Relaxed structures: P4/mbm Mo3B2(201) on Fm-3m HfO2(110)

1 cell of Mo3B2(201) on 3 of HfO2(110), with [010] along [1-1-2]; the film is strained by +2.7% and +0.4% in the plane and −0.8% along its normal. The learned potential PET-MAD placed the film on the substrate, for up to three pairs of terminations. DFT then relaxed up to 6 Å on each side of the interface, with the rest of the substrate held and the rest of the film rigid, and the same atoms of each slab alone.

The interface (24 B, 33 Hf, 36 Mo and 66 O atoms), relaxed in r2SCAN+rVV10:
159
Lattice="3.5624 5.0379 0 -7.1247 5.0379 0 0 0 44.8" pbc="T T F"
O -5.343 3.824 6.626
O -1.781 3.824 6.626
O 1.782 3.824 6.626
O -5.343 6.25 6.628
O -1.781 6.25 6.628
O 1.782 6.25 6.628
Hf -3.561 5.034 6.883
Hf 0.001 5.034 6.883
Hf -3.561 10.072 6.883
Hf -1.779 2.517 8.281
Hf -5.342 7.554 8.281
Hf -1.779 7.554 8.281
O 0.001 1.262 8.453
O -3.56 3.763 8.452
O 0.002 3.763 8.452
O -3.561 6.3 8.453
O 0.001 6.3 8.453
O -3.56 8.801 8.452
O -1.78 1.262 10.233
O -5.343 3.783 10.233
O -1.781 3.783 10.233
O 1.782 3.783 10.233
O -5.343 6.3 10.233
O -1.78 6.3 10.233
Hf -0.001 0 10.305
Hf -3.563 5.038 10.305
Hf -0.001 5.038 10.305
O 0 1.26 12.018
Hf -1.781 2.519 12.018
Hf 1.781 2.519 12.018
O -3.562 3.778 12.018
O 0 3.779 12.018
O -3.562 6.297 12.018
O 0 6.297 12.018
Hf -1.781 7.557 12.018
O -3.562 8.816 12.018
Hf 0 0 13.8
O -1.781 1.259 13.8
O -5.344 3.778 13.8
O -1.781 3.778 13.8
O 1.781 3.779 13.8
Hf -3.562 5.038 13.8
Hf 0 5.038 13.8
O -5.343 6.297 13.8
O -1.781 6.297 13.8
O 0 1.26 15.581
Hf -1.781 2.519 15.581
Hf 1.781 2.519 15.581
O -3.562 3.778 15.581
O 0 3.779 15.581
O -3.562 6.297 15.581
O 0 6.297 15.581
Hf -1.781 7.557 15.581
O -3.562 8.816 15.581
Hf 0 0 17.362
O -1.781 1.259 17.362
O -5.344 3.778 17.362
O -1.781 3.778 17.362
O 1.781 3.779 17.362
Hf -3.562 5.038 17.362
Hf 0 5.038 17.362
O -5.343 6.297 17.362
O -1.781 6.297 17.362
O 0 1.26 19.143
Hf -1.781 2.519 19.143
Hf 1.781 2.519 19.143
O -3.562 3.778 19.143
O 0 3.779 19.143
O -3.562 6.297 19.143
O 0 6.297 19.143
Hf -1.781 7.557 19.143
O -3.562 8.816 19.143
O -5.338 6.083 20.764
O -1.744 3.647 20.912
Hf -7.055 5.023 20.896
Hf -3.581 5.049 20.925
Hf -0.023 5.005 20.93
O -1.785 6.146 20.946
O 1.79 6.16 20.927
O 1.665 3.617 20.993
O -1.725 8.647 21.007
O 0.065 1.399 22.596
Hf -1.752 2.442 22.597
O -3.665 6.492 22.594
O 0.041 6.406 22.687
O -3.596 8.965 22.701
Hf -1.822 7.494 22.812
Hf 1.757 2.733 22.934
O -3.391 3.874 22.864
O -0.147 3.889 22.944
O -1.85 5.966 24.235
Hf 0.038 0.152 24.369
Hf -3.738 5.164 24.392
O -5.343 6.348 24.4
O -1.708 1.469 24.514
O -1.885 8.779 24.521
Hf 0.07 5.226 24.562
O 1.869 3.932 24.653
O -1.149 3.896 25.745
Mo -1.562 1.712 26.747
B -6.579 5.758 26.708
B -0.364 6.962 26.662
Mo -1.906 8.714 26.748
Mo 2.382 4.044 26.95
Mo -2.837 4.113 27.016
B 0.692 2.355 27.424
Mo -0.189 4.776 27.436
Mo -4.359 6.332 27.428
B -1.916 6.403 27.362
B -4.608 4.448 28.715
B 1.551 5.586 28.701
Mo -6.795 5.43 28.873
Mo -0.146 7.274 28.872
Mo -1.017 2.746 29.132
Mo -2.828 7.804 29.103
Mo 1.636 3.365 29.462
Mo -2.471 5.056 29.479
B -4.592 6.118 29.636
B -0.046 5.023 29.67
B -2.734 3.149 30.834
B -3.746 9.275 30.828
Mo -4.877 4.171 30.986
Mo 1.715 5.938 30.994
Mo 0.829 1.449 31.322
Mo -0.96 6.495 31.312
Mo -0.602 3.763 31.638
Mo -3.608 7.073 31.638
B 1.83 3.674 31.794
B -2.715 4.803 31.794
B -0.879 1.816 32.97
B -1.861 7.979 32.968
Mo -2.993 2.852 33.124
Mo -3.545 9.619 33.124
Mo -4.42 5.159 33.447
Mo 0.928 5.161 33.447
Mo 1.269 2.426 33.768
Mo -1.724 5.753 33.769
B -0.858 3.463 33.948
B -3.411 7.407 33.949
B -6.123 5.515 35.135
B 0.024 6.649 35.137
Mo -1.125 1.518 35.298
Mo -1.666 8.309 35.301
Mo -2.555 3.841 35.658
Mo -4.334 8.879 35.658
Mo 0.149 4.373 35.871
Mo -3.934 6.155 35.873
B 1.021 2.131 36.049
B -1.533 6.079 36.052
Mo -6.316 5.3 37.365
Mo 0.162 6.902 37.368
B -4.251 4.196 37.522
B 1.891 5.323 37.522
Mo -0.676 2.561 37.712
Mo -2.498 7.535 37.715
Mo 1.968 2.966 37.894
Mo -2.001 4.904 37.894
B 0.336 4.662 38.139
B -4.146 5.882 38.138

The strained slab of P4/mbm Mo3B2(201) alone (24 B and 36 Mo atoms), relaxed in r2SCAN+rVV10:
60
Lattice="3.5624 5.0379 0 -7.1247 5.0379 0 0 0 25.6" pbc="T T F"
B -6.53 5.74 7.066
B -0.35 6.923 7.066
Mo -1.564 1.655 7.312
Mo -1.968 8.64 7.311
Mo -2.857 4.013 7.448
Mo 2.502 4.035 7.448
B 0.682 2.376 7.644
B -1.899 6.282 7.644
Mo -0.161 4.698 7.816
Mo -4.37 6.303 7.816
B -4.587 4.431 9.139
B 1.531 5.526 9.139
Mo -6.764 5.424 9.344
Mo -0.131 7.247 9.344
Mo -1.004 2.719 9.53
Mo -2.785 7.757 9.529
Mo 1.662 3.314 9.884
Mo -2.457 5.045 9.883
B -0.029 4.968 10.046
B -4.581 6.089 10.046
B -2.71 3.104 11.241
B -3.717 9.238 11.241
Mo -4.844 4.142 11.418
Mo 1.719 5.866 11.419
Mo 0.848 1.408 11.741
Mo -0.933 6.447 11.74
Mo -0.578 3.717 12.059
Mo -3.584 7.027 12.058
B 1.855 3.628 12.214
B -2.69 4.756 12.214
B -0.854 1.77 13.39
B -1.836 7.932 13.388
Mo -2.969 2.805 13.544
Mo -3.52 9.573 13.545
Mo -4.396 5.113 13.867
Mo 0.952 5.115 13.867
Mo 1.293 2.38 14.189
Mo -1.7 5.706 14.19
B -0.834 3.417 14.368
B -3.387 7.36 14.369
B -6.098 5.468 15.556
B 0.048 6.602 15.557
Mo -1.1 1.472 15.719
Mo -1.642 8.262 15.722
Mo -2.53 3.794 16.078
Mo -4.309 8.832 16.078
Mo 0.174 4.326 16.292
Mo -3.91 6.108 16.293
B 1.045 2.085 16.47
B -1.509 6.033 16.472
Mo -6.292 5.253 17.785
Mo 0.187 6.856 17.788
B -4.227 4.149 17.942
B 1.915 5.277 17.943
Mo -0.651 2.515 18.133
Mo -2.474 7.488 18.135
Mo 1.992 2.92 18.314
Mo -1.977 4.857 18.315
B 0.361 4.616 18.559
B -4.121 5.836 18.558
